Relaxed structures from a DFT study of these cases:
- Al on Ga's site near the interface of amorphous Al2O3 on amorphous InGa3Zn2O8
- Al on Ga's site with added H near the interface of amorphous Al2O3 on amorphous InGa3Zn2O8

They can include metastable forms and reference structures, such as a clean host or a free molecule. Learned potentials proposed many of the starting structures, and made any amorphous part.

A periodic cell (Al52Ga30HIn10O158Zn20, net moment 1 μB), relaxed in HSE06:
271
Lattice="11 0 0 0 11 0 0 0 25.3497" pbc="T T T"
Ga 8.372 3.928 0.216
O 7.863 9.359 0.222
O 0.27 9.895 0.273
In 2.532 3.898 0.406
Zn 7.532 0.304 0.702
Zn 3.582 0.679 0.671
O 5.618 7.193 0.715
Ga 5.546 5.24 0.948
Ga 9.578 9.077 0.924
Ga 3.434 7.333 0.982
O 3.689 5.466 1.116
O 8.946 5.481 1.136
O 5.787 3.183 1.197
In 10.973 6.185 1.231
O 1.508 7.713 1.171
O 8.993 2.839 1.578
Zn 10.943 2.874 1.646
O 0.339 0.985 1.731
O 2.966 2.302 1.673
O 3.273 10.12 1.745
Zn 1.429 9.691 1.886
O 8.972 10.535 2.144
O 6.277 0.351 2.197
O 0.746 4.479 2.333
O 9.868 7.791 2.322
Ga 6.04 2.097 2.616
O 5.989 5.517 2.787
Zn 8.298 6.39 2.765
O 3.923 7.815 2.751
Ga 10.281 0.385 3.129
O 7.25 7.991 3.122
Zn 8.717 3.624 3.274
Ga 5.604 7.294 3.318
Ga 2.824 2.023 3.459
Ga 3.839 9.88 3.457
In 7.282 10.006 3.477
O 0.364 9.839 3.589
O 7.279 2.441 3.937
O 4.65 2.547 3.859
Zn 4.771 4.585 3.911
O 0.941 6.732 3.884
Ga 10.7 8.079 3.959
O 2.862 0.36 4.14
Ga 1.252 4.821 4.073
O 9.993 1.838 4.278
O 8.741 5.204 4.276
Zn 2.794 7.135 4.296
O 5.411 9.736 4.383
O 1.75 2.957 4.573
O 3.092 5.208 4.657
O 2.942 8.919 5.013
O 8.617 10.67 4.958
O 5.107 7.208 5.148
Zn 1.586 10.342 5.116
Ga 8.295 1.513 5.218
H 7.502 7.128 5.531
Ga 5.478 2.463 5.565
O 5.908 4.267 5.621
O 10.023 8.022 5.636
O 0.516 4.701 5.816
Zn 10.684 2.919 5.876
Ga 4.59 8.844 5.967
O 6.629 1.151 6.11
In 7.815 5.009 6.177
Zn 4.806 5.854 6.436
O 8.743 2.849 6.503
In 2.429 3.867 6.513
Zn 10.746 6.338 6.597
O 4.044 2.453 6.736
In 9.119 9.583 6.718
O 0.57 10.297 6.704
O 4.531 10.436 6.982
O 7.095 9.181 7.242
Ga 6.297 10.818 7.382
O 0.952 2.478 7.455
O 9.198 5.687 7.477
O 1.325 7.069 7.479
O 3.602 5.09 7.736
O 6.297 6.001 7.687
Zn 1.484 0.602 7.78
O 4.216 8.044 7.781
Ga 0.853 8.756 7.792
O 8.867 0.264 8.108
Ga 4.435 1.93 8.446
In 8.043 2.224 8.497
O 10.11 8.832 8.476
O 6.12 1.175 8.694
Zn 2.862 6.69 8.713
Ga 3.858 9.784 8.66
In 6.167 7.828 8.787
O 3.148 0.738 8.879
O 2.036 9.53 8.914
Ga 5.457 4.832 8.98
O 7.124 3.986 9.114
Ga 0.373 2.745 9.227
Zn 8.774 5.126 9.251
O 9.655 3.219 9.55
O 5.476 9.712 9.621
O 0.262 0.879 9.712
O 4.479 3.303 9.656
Ga 9.594 10.961 9.818
O 1.598 3.96 9.868
Ga 9.49 7.918 9.934
O 4.848 6.3 9.981
O 7.77 7.327 9.982
Zn 1.939 0.052 10.371
O 10.044 6.24 10.392
Zn 6.291 0.256 10.565
O 8.214 1.027 10.582
O 2.083 6.913 10.642
Ga 3.078 3.353 10.842
O 9.791 9.484 10.999
In 0.713 5.403 11.213
O 2.986 9.794 11.346
O 2.449 1.749 11.521
In 9.159 2.609 11.695
Zn 7.851 6.316 11.754
Ga 4.447 6.361 11.785
Ga 2.2 8.276 11.907
O 5.331 1.018 12.082
O 10.981 3.553 12.081
O 3.576 4.66 12.056
O 8.193 4.455 12.158
O 6.085 6.909 12.428
Zn 3.691 0.142 12.542
O 10.305 1.065 12.824
Ga 1.083 1.535 12.807
Ga 9.864 9.107 12.856
O 3.501 7.464 12.99
O 8.508 7.849 12.975
O 0.634 8.328 13.005
O 0.666 5.65 13.314
Ga 6.205 1.851 13.427
O 1.987 0.059 13.524
O 8.047 2.102 13.629
Ga 6.752 8.24 13.557
O 6.008 3.658 13.709
Al 0.152 4.064 13.847
Zn 4.134 4.13 13.789
Al 7.837 4.089 13.847
O 6.577 10.032 13.803
O 1.375 2.798 14.05
Al 0.725 7.068 14.292
O 9.727 10.026 14.445
Ga 9.461 0.945 14.585
O 9.544 4.026 14.608
O 7.516 5.605 14.811
Al 3.764 7.502 14.833
O 4.224 5.708 15.029
O 5.539 1.356 15.136
O 5.794 7.613 15.109
O 3.41 9.304 15.102
Al 2.047 10.476 15.158
O 2.116 6.814 15.285
O 10.354 7.287 15.342
Al 6.501 10.839 15.336
O 3.33 3.435 15.525
Al 5.897 5.793 15.64
Al 8.795 6.497 15.744
Al 1.513 2.518 15.825
O 8.093 0.378 15.921
O 10.574 1.912 15.883
O 0.858 4.298 15.894
Al 2.561 5.136 15.867
Al 9.986 9 15.947
O 0.717 9.658 16.042
O 2.336 0.96 16.055
O 8.305 8.221 16.103
Al 4.836 2.702 16.178
Al 9.87 3.571 16.388
O 5.865 4.131 16.498
O 5.781 9.8 16.537
Al 4.115 9.355 16.746
Al 6.636 8.214 16.752
O 9.057 5.189 16.944
O 8.171 2.88 16.968
O 4.107 7.643 17.019
O 6.753 6.376 17.186
Al 7.389 4.428 17.369
Al 8.058 1.218 17.483
O 2.658 5.306 17.612
O 2.959 10.201 17.643
O 4.402 1.949 17.671
O 1.641 2.575 17.774
Al 1.21 9.63 17.773
Al 2.776 1.032 17.916
O 10.282 9.128 18.11
O 10.425 3.484 18.2
Al 2.94 6.977 18.151
O 1.487 7.966 18.24
O 6.635 0.622 18.34
Al 1.28 4.344 18.338
O 9.465 0.831 18.481
Al 0.028 1.816 18.531
O 6.934 8.536 18.479
O 0.994 0.222 18.581
O 0.218 5.743 18.599
Al 7.344 6.835 18.942
Al 9.562 5.072 18.954
Al 10.844 7.448 18.96
O 7.605 4.789 19.09
O 9.09 6.875 19.087
Al 5.234 1.556 19.216
Al 9.56 10.265 19.341
Al 6.473 10.064 19.396
O 4.811 9.363 19.641
O 3.494 0.94 19.669
O 3.557 6.8 19.774
O 6.057 2.914 20.136
O 1.979 4.254 20.067
O 6.055 6.442 20.099
O 0.576 1.907 20.245
O 8.066 10.095 20.22
Al 1.085 0.16 20.473
Al 6.238 4.702 20.529
O 5.81 0.467 20.626
Al 5 7.84 20.626
O 2.196 9.749 20.593
O 9.876 4.707 20.677
O 0.278 7.506 20.68
Al 3.872 10.475 20.672
Al 3.035 5.5 20.82
O 10.54 10.335 20.769
Al 1.403 3.041 21.242
O 4.458 4.601 21.394
Al 6.665 1.82 21.483
Al 0.136 5.833 21.53
Al 1.819 8.155 21.53
O 6.345 8.611 21.582
O 1.892 6.257 21.921
O 3.685 8.204 21.877
Al 7.706 9.583 21.882
O 8.34 2.35 21.974
O 7.274 4.88 22.035
Al 8.961 4.22 22.144
O 1.099 0.409 22.269
O 2.774 2.449 22.253
O 0.509 3.99 22.39
O 4.005 10.935 22.478
Al 10.719 10.182 22.584
Al 4.222 3.384 22.658
O 9.191 9.062 22.709
O 7.199 0.105 22.844
O 5.709 2.448 22.845
O 9.872 6.037 22.765
Al 2.57 0.822 23.038
O 0.907 8.834 23.034
Al 6.655 5.772 23.442
O 5.089 6.407 23.431
Al 8.528 1.365 23.461
Al 9.331 7.479 23.539
Al 4.293 7.923 23.477
Al 5.467 10.815 23.513
O 10.03 0.479 23.865
O 9.327 3.77 23.936
O 7.66 7.118 24.024
Al 0.093 3.966 24.062
O 5.466 9.152 24.131
O 4.111 3.481 24.416
O 2.964 8.03 24.633
O 2.15 0.546 24.689
Al 5.765 2.588 24.768
O 6.698 4.591 24.829
Al 1.127 8.394 24.776
O 5.171 0.86 24.901
O 7.58 1.905 24.862
O 0.972 5.147 25.009
O 10.342 7.705 24.981
Al 6.652 8.193 25.049
O 0.568 2.59 25.059
Al 0.44 0.749 25.214

A periodic cell (Al52Ga30HIn10O158Zn20, charge -1), relaxed in HSE06:
271
Lattice="11 0 0 0 11 0 0 0 25.3497" pbc="T T T"
Ga 8.354 3.947 0.207
O 7.837 9.378 0.219
O 0.257 9.91 0.267
In 2.511 3.904 0.393
Zn 7.473 0.32 0.714
Zn 3.576 0.683 0.683
O 5.577 7.19 0.662
Ga 9.554 9.108 0.918
Ga 5.52 5.246 0.95
Ga 3.439 7.341 0.98
O 3.663 5.468 1.107
O 8.914 5.511 1.117
O 5.755 3.187 1.203
In 10.947 6.211 1.227
O 1.497 7.726 1.171
O 8.989 2.873 1.565
Zn 10.927 2.891 1.619
O 0.313 1.004 1.719
O 2.941 2.308 1.667
O 3.268 10.108 1.739
Zn 1.419 9.702 1.876
O 8.938 10.562 2.144
O 6.222 0.354 2.215
O 0.698 4.5 2.303
O 9.829 7.82 2.307
Ga 5.991 2.11 2.645
Zn 8.246 6.404 2.741
O 5.963 5.537 2.774
O 3.923 7.804 2.753
Ga 10.245 0.428 3.119
O 7.219 8.004 3.104
Zn 8.696 3.661 3.263
Ga 5.591 7.296 3.39
Ga 2.79 2.027 3.457
Ga 3.842 9.861 3.453
In 7.254 10.014 3.485
O 0.327 9.865 3.562
O 4.602 2.548 3.881
O 7.293 2.457 3.876
Zn 4.723 4.597 3.886
O 0.873 6.749 3.858
Ga 10.651 8.107 3.944
Ga 1.179 4.822 4.043
O 2.868 0.352 4.12
O 9.945 1.844 4.293
O 8.655 5.244 4.277
Zn 2.743 7.117 4.265
O 5.398 9.671 4.396
O 1.671 2.95 4.533
O 3.013 5.203 4.577
O 2.938 8.883 4.99
Zn 1.563 10.291 5.044
O 8.55 10.693 4.987
Ga 8.205 1.537 5.208
O 5.114 7.143 5.197
O 5.824 4.263 5.546
O 10.045 8.132 5.644
Ga 5.302 2.489 5.67
O 0.418 4.722 5.773
Zn 10.647 2.883 5.899
O 6.502 1.148 6.039
Ga 4.566 8.773 5.989
In 7.788 4.953 6.177
O 8.661 2.861 6.505
In 2.319 3.933 6.479
Zn 4.817 5.79 6.523
Zn 10.756 6.417 6.599
O 3.736 2.254 6.697
In 9.063 9.601 6.747
O 0.928 10.502 6.778
O 4.486 10.381 6.992
Zn 2.213 0.874 7.3
O 7.072 9.174 7.254
Ga 6.259 10.813 7.325
O 0.969 2.473 7.405
O 9.19 5.737 7.42
O 1.312 7.217 7.434
H 5.684 3.296 7.718
O 3.449 5.118 7.67
O 6.385 5.873 7.686
O 4.294 7.987 7.792
Ga 0.96 8.943 7.798
O 8.938 0.302 8.075
Ga 4.614 2.093 8.449
In 8.058 2.224 8.537
O 10.19 8.966 8.476
Zn 2.846 6.741 8.626
O 6.199 1.071 8.715
Ga 3.951 9.76 8.739
In 6.221 7.733 8.816
O 3.344 0.779 8.925
Ga 5.706 4.681 9.071
O 2.177 9.404 9.05
Ga 0.467 2.63 9.2
Zn 8.991 5.118 9.22
O 9.767 3.184 9.476
O 7.372 3.99 9.451
O 5.533 9.601 9.702
O 4.59 3.29 9.843
O 1.679 3.89 9.838
Ga 9.664 10.953 9.786
O 0.285 0.883 9.889
Ga 9.605 7.924 9.892
O 5.02 6.195 9.958
O 7.902 7.277 9.95
O 10.316 6.284 10.222
Zn 1.994 0.06 10.262
Zn 6.32 0.205 10.579
O 8.26 1.007 10.573
O 2.367 6.894 10.701
Ga 3.118 3.323 10.885
O 9.812 9.469 10.991
In 0.888 5.393 11.161
O 3.013 9.866 11.396
O 2.486 1.756 11.604
In 9.156 2.641 11.608
Zn 7.759 6.311 11.716
Ga 4.337 6.399 11.683
Ga 2.25 8.345 11.938
O 0.004 3.561 11.972
O 5.367 1.019 12.083
O 3.482 4.7 12.082
O 8.293 4.514 12.198
O 6.013 6.952 12.37
Zn 3.676 0.231 12.556
Ga 1.08 1.557 12.831
Ga 9.844 9.077 12.827
O 10.29 1.158 12.86
O 3.495 7.489 13.034
O 8.474 7.84 12.958
O 0.641 8.316 12.973
O 0.666 5.641 13.272
Ga 6.209 1.892 13.412
Ga 6.709 8.247 13.515
O 1.959 0.087 13.565
O 8.043 2.154 13.638
O 6.012 3.702 13.668
Al 0.064 4.061 13.677
Al 7.856 4.099 13.849
Zn 4.149 4.196 13.78
O 6.576 10.036 13.796
O 1.284 2.867 14.093
Al 0.741 7.052 14.255
O 9.728 10.034 14.398
Ga 9.456 0.975 14.578
O 9.581 4.062 14.626
O 7.519 5.607 14.817
Al 3.754 7.511 14.853
O 5.54 1.382 15.123
O 4.23 5.725 15.063
O 5.804 7.623 15.105
O 3.383 9.313 15.124
Al 2.028 10.491 15.186
O 2.102 6.79 15.289
O 10.354 7.29 15.285
Al 6.495 10.857 15.317
O 3.325 3.446 15.51
Al 5.905 5.806 15.645
Al 8.807 6.497 15.731
O 8.095 0.383 15.906
O 10.565 1.917 15.915
Al 1.475 2.528 15.858
Al 2.586 5.135 15.906
Al 9.983 9.003 15.872
O 2.323 0.98 16.07
O 8.326 8.224 16.109
O 0.684 9.674 16.063
Al 4.824 2.712 16.175
O 0.896 4.291 16.162
Al 9.893 3.587 16.409
O 5.867 4.135 16.492
O 5.776 9.819 16.524
Al 6.643 8.232 16.735
Al 4.109 9.377 16.754
O 9.057 5.2 16.946
O 8.172 2.886 16.956
O 4.112 7.666 17.021
O 6.751 6.39 17.186
Al 7.393 4.43 17.363
Al 8.065 1.223 17.473
O 2.72 5.326 17.646
O 4.397 1.954 17.669
O 2.939 10.211 17.65
O 1.631 2.542 17.829
Al 1.182 9.629 17.8
Al 2.764 1.039 17.933
O 10.391 3.478 18.234
Al 1.253 4.364 18.23
Al 2.957 6.998 18.165
O 1.494 7.966 18.247
O 10.298 9.122 18.178
O 6.635 0.63 18.331
O 9.454 0.828 18.494
O 6.932 8.553 18.466
O 0.975 0.216 18.616
Al 0.018 1.821 18.563
O 0.202 5.756 18.588
Al 7.338 6.85 18.933
Al 9.557 5.076 18.964
Al 10.837 7.454 18.971
O 7.593 4.79 19.086
O 9.078 6.876 19.105
Al 5.232 1.56 19.212
Al 6.472 10.077 19.389
Al 9.556 10.267 19.362
O 4.814 9.37 19.649
O 3.502 0.938 19.673
O 3.559 6.829 19.795
O 1.948 4.276 20.04
O 6.051 2.922 20.131
O 6.053 6.455 20.094
O 8.055 10.089 20.228
O 0.55 1.903 20.282
Al 1.062 0.162 20.498
Al 6.23 4.712 20.515
O 5.821 0.476 20.624
Al 4.997 7.847 20.642
O 2.178 9.754 20.597
O 9.863 4.715 20.688
O 0.274 7.503 20.69
Al 3.856 10.469 20.678
Al 3.019 5.5 20.795
O 10.515 10.347 20.803
Al 1.396 3.069 21.219
O 4.444 4.599 21.369
Al 6.656 1.833 21.479
Al 0.138 5.831 21.537
Al 1.813 8.157 21.535
O 6.338 8.606 21.604
O 1.9 6.265 21.921
O 3.676 8.245 21.883
Al 7.695 9.587 21.889
O 8.327 2.356 21.979
O 7.259 4.886 22.031
Al 8.942 4.224 22.142
O 2.759 2.459 22.239
O 1.093 0.397 22.295
O 0.516 4.013 22.386
O 3.999 10.956 22.477
Al 4.209 3.392 22.643
Al 10.706 10.183 22.604
O 9.175 9.066 22.725
O 5.696 2.455 22.841
O 9.873 6.043 22.775
O 7.19 0.108 22.854
Al 2.563 0.84 23.042
O 0.892 8.829 23.039
Al 6.634 5.78 23.435
O 5.069 6.411 23.381
Al 8.509 1.369 23.467
Al 9.318 7.481 23.543
Al 4.281 7.93 23.477
Al 5.457 10.826 23.512
O 10.013 0.489 23.874
O 9.315 3.779 23.929
O 7.644 7.121 24.025
Al 0.08 3.991 24.051
O 5.449 9.165 24.13
O 4.091 3.486 24.403
O 2.952 8.032 24.631
O 2.148 0.562 24.696
Al 5.747 2.603 24.77
O 6.671 4.592 24.822
Al 1.117 8.397 24.778
O 5.164 0.868 24.905
O 7.562 1.918 24.866
O 0.565 2.607 25.037
O 0.952 5.168 25.005
O 10.324 7.722 24.985
Al 6.636 8.204 25.043
Al 0.431 0.764 25.205

A periodic cell (Al52Ga30HIn10O158Zn20, charge -1), relaxed in HSE06:
271
Lattice="11 0 0 0 11 0 0 0 25.3497" pbc="T T T"
Ga 8.372 3.905 0.181
O 7.856 9.342 0.196
O 0.283 9.863 0.242
In 2.533 3.877 0.392
Zn 7.527 0.293 0.685
Zn 3.589 0.665 0.678
O 5.595 7.168 0.66
Ga 5.548 5.232 0.947
Ga 9.576 9.054 0.894
Ga 3.455 7.31 0.985
O 3.689 5.44 1.111
O 8.93 5.46 1.109
O 5.781 3.177 1.187
In 10.96 6.168 1.228
O 1.513 7.681 1.162
O 9.016 2.812 1.521
Zn 10.96 2.838 1.615
O 0.365 0.952 1.669
O 2.966 2.292 1.683
O 3.285 10.093 1.739
Zn 1.443 9.642 1.861
O 8.97 10.506 2.099
O 6.282 0.347 2.191
O 0.714 4.457 2.32
O 9.85 7.775 2.303
Ga 6.033 2.095 2.612
Zn 8.262 6.376 2.727
O 5.991 5.529 2.777
O 3.935 7.788 2.76
Ga 10.306 0.337 3.049
O 7.236 7.973 3.111
Zn 8.753 3.619 3.204
Ga 5.601 7.286 3.409
Ga 2.825 2.01 3.473
Ga 3.829 9.85 3.459
In 7.272 9.982 3.454
O 0.369 9.809 3.557
O 4.652 2.538 3.865
O 7.302 2.46 3.891
Zn 4.753 4.592 3.881
O 0.923 6.744 3.86
Ga 1.223 4.837 4.045
Ga 10.665 8.069 3.954
O 2.849 0.337 4.128
O 10.017 1.788 4.144
O 8.745 5.192 4.22
Zn 2.787 7.112 4.305
O 5.406 9.682 4.374
O 1.709 2.922 4.576
O 3.054 5.181 4.554
O 8.604 10.645 4.923
O 2.932 8.899 5.009
Ga 8.33 1.487 5.122
Zn 1.568 10.316 5.111
O 5.099 7.165 5.215
Ga 5.49 2.5 5.576
O 5.925 4.307 5.553
O 9.989 8.029 5.632
Zn 10.808 2.826 5.729
O 0.482 4.715 5.77
Ga 4.572 8.824 5.991
O 6.654 1.177 6.071
In 7.895 4.804 6.099
O 8.903 2.799 6.336
In 2.391 3.893 6.494
Zn 4.87 5.791 6.545
Zn 10.726 6.342 6.597
O 4.056 2.509 6.729
In 9.082 9.591 6.712
O 0.533 10.331 6.682
O 4.499 10.47 6.945
O 7.053 9.213 7.221
Ga 6.263 10.858 7.339
O 0.961 2.479 7.425
O 9.126 5.689 7.409
O 1.23 7.133 7.541
O 3.429 5.191 7.631
Zn 1.512 0.616 7.776
O 6.294 5.951 7.842
O 4.195 8.098 7.787
Ga 0.791 8.823 7.83
H 6.932 3.538 7.873
O 8.859 0.305 8.065
Ga 4.474 2.03 8.445
In 8.053 2.236 8.355
O 10.059 8.97 8.545
Ga 3.848 9.86 8.649
O 6.101 1.164 8.697
Zn 2.843 6.726 8.704
In 6.141 7.884 8.802
O 3.176 0.845 8.9
O 2.013 9.674 8.86
Ga 0.345 2.792 9.18
Zn 8.779 5.201 9.202
Ga 5.643 4.954 9.296
O 9.6 3.254 9.451
O 4.536 3.421 9.645
O 5.418 9.743 9.646
O 0.248 0.943 9.706
O 1.597 4.01 9.803
Ga 9.605 10.971 9.772
O 4.695 6.431 9.996
Ga 9.439 8.014 10.021
O 7.699 7.588 10.085
O 7.194 4.659 10.167
O 10.05 6.321 10.281
Zn 1.939 0.163 10.377
Zn 6.29 0.269 10.547
O 8.219 1.045 10.548
O 2.02 7.005 10.651
Ga 3.079 3.436 10.801
In 0.683 5.47 11.136
O 9.844 9.565 11.054
O 2.927 9.866 11.355
O 2.48 1.845 11.549
In 9.117 2.626 11.637
Zn 7.639 6.063 11.578
Ga 4.398 6.437 11.808
O 0.035 3.512 11.923
Ga 2.161 8.344 11.93
O 5.348 1.039 12.078
O 3.556 4.715 12.055
O 8.534 4.494 12.39
Zn 3.686 0.203 12.53
O 6.068 6.845 12.467
Ga 1.092 1.651 12.825
O 10.31 1.17 12.875
Ga 9.845 9.122 12.894
O 3.478 7.531 13.006
O 8.537 7.845 12.99
O 0.635 8.365 13.06
O 0.539 5.669 13.258
Ga 6.215 1.873 13.424
O 1.99 0.166 13.537
Ga 6.801 8.21 13.529
Al 10.976 4.071 13.629
O 8.046 2.103 13.684
O 6.054 3.691 13.659
Zn 4.182 4.172 13.766
O 6.59 10.011 13.793
Al 7.891 4.061 13.943
O 1.246 2.936 14.111
Al 0.702 7.051 14.283
O 9.747 10.056 14.479
Ga 9.474 0.968 14.615
O 9.597 4.004 14.715
Al 3.753 7.511 14.846
O 7.544 5.582 14.876
O 4.246 5.723 15.031
O 5.54 1.364 15.123
O 5.824 7.617 15.109
O 3.389 9.325 15.091
Al 2.033 10.51 15.146
O 2.109 6.756 15.246
Al 6.514 10.841 15.312
O 10.376 7.287 15.384
O 3.343 3.438 15.486
Al 5.913 5.807 15.647
Al 8.818 6.499 15.778
O 8.091 0.382 15.933
Al 1.466 2.527 15.866
Al 2.602 5.12 15.898
O 10.59 1.891 15.964
Al 10.001 9.008 15.97
O 2.335 0.984 16.057
O 8.322 8.221 16.125
O 0.731 9.672 16.053
Al 4.831 2.701 16.172
O 0.926 4.283 16.228
Al 9.906 3.566 16.46
O 5.868 4.127 16.49
O 5.785 9.814 16.523
Al 6.644 8.226 16.741
Al 4.116 9.387 16.72
O 8.172 2.881 16.983
O 9.067 5.192 16.99
O 4.092 7.672 16.982
O 6.742 6.382 17.206
Al 7.39 4.431 17.373
Al 8.062 1.217 17.492
O 2.755 5.327 17.638
O 2.971 10.216 17.649
O 4.408 1.951 17.669
O 1.648 2.521 17.842
Al 1.226 9.63 17.777
Al 2.782 1.038 17.927
O 10.285 9.115 18.105
Al 1.276 4.356 18.213
Al 2.968 6.998 18.155
O 1.502 7.968 18.242
O 6.635 0.618 18.342
O 10.403 3.461 18.259
O 9.46 0.818 18.501
O 6.934 8.544 18.473
O 0.981 0.192 18.613
Al 0.032 1.802 18.562
O 0.222 5.746 18.59
Al 7.346 6.843 18.943
Al 9.57 5.07 18.96
Al 10.852 7.441 18.957
O 7.595 4.789 19.098
O 9.091 6.876 19.107
Al 5.24 1.55 19.212
Al 9.567 10.249 19.343
Al 6.48 10.066 19.395
O 3.514 0.93 19.672
O 4.824 9.358 19.652
O 3.57 6.825 19.785
O 1.97 4.26 20.025
O 6.061 2.91 20.127
O 6.062 6.448 20.107
O 8.071 10.075 20.223
O 0.565 1.877 20.283
Al 1.077 0.137 20.491
Al 6.242 4.701 20.512
O 5.83 0.464 20.629
Al 5.007 7.838 20.643
O 2.2 9.737 20.592
O 9.878 4.702 20.68
O 0.288 7.494 20.676
Al 3.873 10.463 20.673
Al 3.034 5.487 20.78
O 10.535 10.306 20.782
Al 1.416 3.053 21.202
O 4.456 4.587 21.365
Al 6.668 1.823 21.471
Al 0.153 5.816 21.522
Al 1.832 8.138 21.523
O 6.35 8.6 21.603
O 1.913 6.248 21.905
O 3.688 8.22 21.884
Al 7.713 9.572 21.884
O 8.342 2.336 21.963
O 7.275 4.865 22.025
Al 8.96 4.209 22.131
O 2.774 2.436 22.227
O 1.105 0.364 22.29
O 0.541 3.998 22.373
O 4.016 10.936 22.471
Al 4.218 3.376 22.635
Al 10.723 10.147 22.59
O 9.192 9.039 22.715
O 5.709 2.444 22.833
O 9.887 6.02 22.763
O 7.208 0.087 22.853
Al 2.579 0.818 23.028
O 0.907 8.794 23.029
Al 8.531 1.35 23.449
Al 6.648 5.756 23.427
O 5.085 6.391 23.384
Al 9.331 7.454 23.532
Al 4.293 7.907 23.477
Al 5.472 10.805 23.508
O 10.03 0.461 23.86
O 9.342 3.748 23.91
Al 0.107 3.961 24.038
O 7.658 7.095 24.014
O 5.458 9.144 24.128
O 4.103 3.465 24.396
O 2.968 8.003 24.634
O 2.177 0.535 24.681
O 7.578 1.901 24.844
Al 5.762 2.584 24.753
O 6.69 4.57 24.809
Al 1.134 8.356 24.766
O 5.178 0.852 24.898
O 0.596 2.577 25.021
O 0.97 5.137 25.005
O 10.338 7.678 24.976
Al 6.647 8.178 25.029
Al 0.459 0.725 25.176
